Relaxed surfaces of Ca5Po3 (P4/nmm)

Miller indices refer to the conventional cell with roughly a = 4.6 Å, c = 56.8 Å. A slab's termination, or an adsorbate's site, needn't be the most stable one. Unless it was free, the lattice is the bulk crystal's, which may come from another functional.

A (001) slab (20 Ca and 12 Po atoms, net moment 0.2 μB), relaxed in r2SCAN+rVV10 with the first 25 atoms held:
32
Lattice="4.569 0 0 0 4.569 0 0 0 68.7402" pbc="T T F"
Ca 1.142 1.142 13.819
Ca 3.427 3.427 15.92
Ca 1.142 1.142 18.023
Ca 3.427 3.427 20.11
Ca 1.142 1.142 22.229
Ca 3.427 3.427 25.251
Po 1.142 1.142 25.399
Ca 1.142 1.142 28.633
Po 3.427 3.427 28.558
Ca 3.427 3.427 31.829
Po 1.142 1.142 31.861
Ca 1.142 1.142 35.111
Po 3.427 3.427 35.096
Po 1.142 1.142 38.36
Ca 3.427 3.427 38.353
Ca 1.142 1.142 41.615
Po 3.427 3.427 41.611
Po 1.142 1.142 44.87
Ca 3.427 3.427 44.866
Ca 1.142 1.142 48.127
Po 3.427 3.427 48.12
Po 1.142 1.142 51.385
Ca 3.427 3.427 51.37
Po 3.427 3.427 54.619
Ca 1.142 1.142 54.652
Ca 3.427 3.427 7.574
Ca 1.142 1.142 9.671
Ca 3.427 3.427 11.707
Po 1.142 1.142 57.865
Ca 3.427 3.427 57.935
Ca 1.142 1.142 61.025
Po 3.427 3.427 61.253

A (001) slab (20 Ca and 12 Po atoms, net moment 0.5 μB), relaxed in r2SCAN+rVV10 with the first 24 atoms held:
32
Lattice="4.569 0 0 0 4.569 0 0 0 68.5188" pbc="T T F"
Ca 3.427 3.427 13.987
Po 1.142 1.142 14.063
Po 3.427 3.427 17.222
Ca 1.142 1.142 17.37
Ca 3.427 3.427 20.391
Ca 1.142 1.142 22.51
Ca 3.427 3.427 24.598
Ca 1.142 1.142 26.7
Ca 3.427 3.427 28.802
Ca 1.142 1.142 30.904
Ca 3.427 3.427 32.992
Ca 1.142 1.142 35.111
Ca 3.427 3.427 38.132
Po 1.142 1.142 38.28
Po 3.427 3.427 41.439
Ca 1.142 1.142 41.515
Po 1.142 1.142 44.743
Ca 3.427 3.427 44.71
Ca 1.142 1.142 47.992
Po 3.427 3.427 47.977
Po 1.142 1.142 51.242
Ca 3.427 3.427 51.235
Ca 1.142 1.142 54.496
Po 3.427 3.427 54.492
Po 1.142 1.142 7.414
Ca 3.427 3.427 7.63
Ca 1.142 1.142 10.736
Po 3.427 3.427 10.788
Po 1.142 1.142 57.718
Ca 3.427 3.427 57.801
Ca 1.142 1.142 60.88
Po 3.427 3.427 61.113

A (001) slab (20 Ca and 12 Po atoms), relaxed in r2SCAN+rVV10:
32
Lattice="4.569 0 0 0 4.569 0 0 0 68.5107" pbc="T T F"
Po 1.142 1.142 7.394
Ca 3.427 3.427 7.636
Ca 1.142 1.142 10.701
Po 3.427 3.427 10.8
Po 1.142 1.142 14.002
Ca 3.427 3.427 14.033
Ca 1.142 1.142 17.278
Po 3.427 3.427 17.266
Ca 3.427 3.427 20.491
Po 1.142 1.142 20.558
Po 3.427 3.427 23.724
Ca 1.142 1.142 23.863
Ca 3.427 3.427 26.894
Ca 1.142 1.142 29.009
Ca 3.427 3.427 31.101
Ca 1.142 1.142 33.205
Ca 3.427 3.427 35.306
Ca 1.142 1.142 37.41
Ca 3.427 3.427 39.502
Ca 1.142 1.142 41.617
Ca 3.427 3.427 44.648
Po 1.142 1.142 44.787
Ca 1.142 1.142 48.019
Po 3.427 3.427 47.953
Po 1.142 1.142 51.244
Ca 3.427 3.427 51.233
Ca 1.142 1.142 54.478
Po 3.427 3.427 54.509
Po 1.142 1.142 57.71
Ca 3.427 3.427 57.81
Ca 1.142 1.142 60.875
Po 3.427 3.427 61.117
